Relaxed point defects in SO2 (Aea2)

Each is one defect in a periodic cell, named by the atoms that it adds and removes. Nearby atoms may have rearranged, and its site needn't be the most stable one. Unless it was free, the lattice is the bulk crystal's, which may come from another functional.

One interstitial H atom (HO32S16, charge +1), loosely relaxed in r2SCAN+rVV10:
49
Lattice="-5.8614 5.7925 -5.9947 -5.8614 5.7925 5.9947 5.8614 5.7925 -5.9947" pbc="T T T"
O -0.701 10.745 -11.101
S -0.008 8.678 -8.905
O -2.095 10.844 -8.267
O -3.762 12.628 -8.111
O 0.729 9.562 -8.046
O -4.769 6.208 -6.073
S 0.017 5.816 -5.962
S -2.719 8.923 -5.993
S -5.892 11.587 -5.96
S 0.001 11.57 -5.842
O 3.923 7.693 -5.318
O -2.25 7.761 -5.28
O -3.759 9.679 -5.347
O 0.77 6.738 -5.154
O -5.129 12.526 -5.186
O -2.02 13.381 -5.19
O -0.662 10.556 -5.056
O -3.695 15.15 -5.001
S -2.967 5.745 -3.053
S -5.792 8.599 -3.063
S -0.08 3.048 -3.005
S -3.128 11.573 -2.976
S -8.591 11.787 -2.955
S 2.842 5.917 -2.949
S 0.16 8.74 -2.837
O -3.874 6.625 -2.362
O -5.078 9.641 -2.372
O 0.873 3.879 -2.317
O -6.732 7.846 -2.279
O -0.903 7.938 -2.306
O -2.124 4.928 -2.217
O -8.029 10.7 -2.224
O -2.259 10.691 -2.24
O -9.567 12.59 -2.199
O -3.812 12.575 -2.198
O -6.752 13.547 -2.228
O 0.652 9.808 -1.98
H -10.135 12.286 -1.036
S -0.297 11.449 -0.276
S -3.081 8.644 -0.054
S -2.818 2.877 0.073
S -8.669 8.606 0.148
O -2.087 7.912 0.687
O -3.822 9.632 0.688
O -6.77 10.751 0.726
O -0.836 4.859 0.78
O -4.894 6.577 0.861
O -3.563 3.694 0.99
O -6.547 7.793 3.772

One interstitial H atom (HO32S16, charge -1), loosely relaxed in r2SCAN+rVV10:
49
Lattice="-5.8614 5.7925 -5.9947 -5.8614 5.7925 5.9947 5.8614 5.7925 -5.9947" pbc="T T T"
S -0.144 8.738 -8.988
S -2.85 11.635 -9.01
O 0.852 9.553 -8.335
O -2.071 10.68 -8.259
S -0.077 11.481 -6.073
S -5.819 5.844 -6.034
S -2.963 8.671 -6.036
O 1.975 9.515 -5.386
O -0.922 10.54 -5.388
O -5.032 6.834 -5.345
O -2.138 7.762 -5.288
O -3.783 9.573 -5.274
O -2.232 13.511 -5.279
O -5.263 12.787 -5.192
O 0.907 6.451 -5.038
S -2.873 5.795 -3.085
S -0.034 8.646 -3.146
S -5.949 8.777 -3.128
S -3.051 11.567 -3.075
O -3.834 6.595 -2.372
O -6.71 7.822 -2.361
O -0.95 7.805 -2.426
O -4.959 9.517 -2.39
O -7.988 10.762 -2.357
O -2.044 10.757 -2.444
O -2.103 4.865 -2.304
O 0.802 9.507 -2.348
O 0.796 3.833 -2.207
O 2.109 6.656 -2.243
O -3.757 12.489 -2.225
O -6.665 13.551 -2.174
H -3.903 7.998 -0.48
S -2.939 2.92 -0.119
S -8.77 8.723 -0.06
S -2.882 8.715 0.097
S -0.511 6.302 0.176
S -5.381 11.112 0.166
O -2.07 2.091 0.672
O -9.548 9.687 0.672
O -6.515 10.385 0.699
O -5.164 6.563 0.758
O -0.791 10.81 0.785
O -0.968 5.122 0.878
O -2.251 7.632 0.996
O -3.691 9.653 1.001
S -3.105 5.746 2.917
S -5.766 8.638 3.015
O -3.84 6.703 3.711
O -6.701 7.809 3.735

One interstitial H atom (HO32S16, atomic moments summing to 0.7 μB), loosely relaxed in r2SCAN+rVV10:
49
Lattice="-5.8614 5.7925 -5.9947 -5.8614 5.7925 5.9947 5.8614 5.7925 -5.9947" pbc="T T T"
O -0.362 11.273 -10.304
S -0.048 8.69 -8.915
S -2.855 11.548 -8.899
O 0.798 9.418 -8.013
O -2.156 10.622 -8.043
S 0.077 5.872 -6.03
O -4.739 6.477 -6.001
S -3.044 8.73 -5.97
S -5.738 11.585 -6.042
S -2.987 14.461 -5.932
S 5.626 5.624 -5.767
O 0.795 6.875 -5.281
O -5.057 12.587 -5.263
O -2.067 13.569 -5.279
O -2.102 7.961 -5.21
O -3.781 9.739 -5.239
O -0.753 10.828 -5.097
S -2.861 5.756 -3.061
S -8.582 11.618 -3.132
S -5.842 8.481 -3.001
S -2.851 11.556 -2.997
S -0.075 8.665 -2.923
O -5.046 9.489 -2.353
O 0.838 3.661 -2.325
O -2.17 4.761 -2.276
O -3.83 6.546 -2.348
O 2.101 6.662 -2.25
O -0.83 7.619 -2.275
O -7.934 10.606 -2.347
O -3.781 12.374 -2.265
O -6.788 13.515 -2.3
O -6.722 7.723 -2.152
O -2.192 10.519 -2.237
O 0.782 9.443 -2.073
H -10.288 12.194 -0.956
S -3.073 8.731 -0.068
S -5.783 5.839 0.047
S -3.026 2.992 0.142
O -3.737 9.806 0.63
O -0.841 4.995 0.662
O -5.02 6.875 0.706
O -2.015 8.081 0.657
O -6.701 10.848 0.712
O -3.736 4.043 0.836
O -2.136 2.208 0.948
O -9.562 9.583 0.915
S -6.013 8.696 2.95
O -3.799 6.534 3.522
O -6.658 7.643 3.693
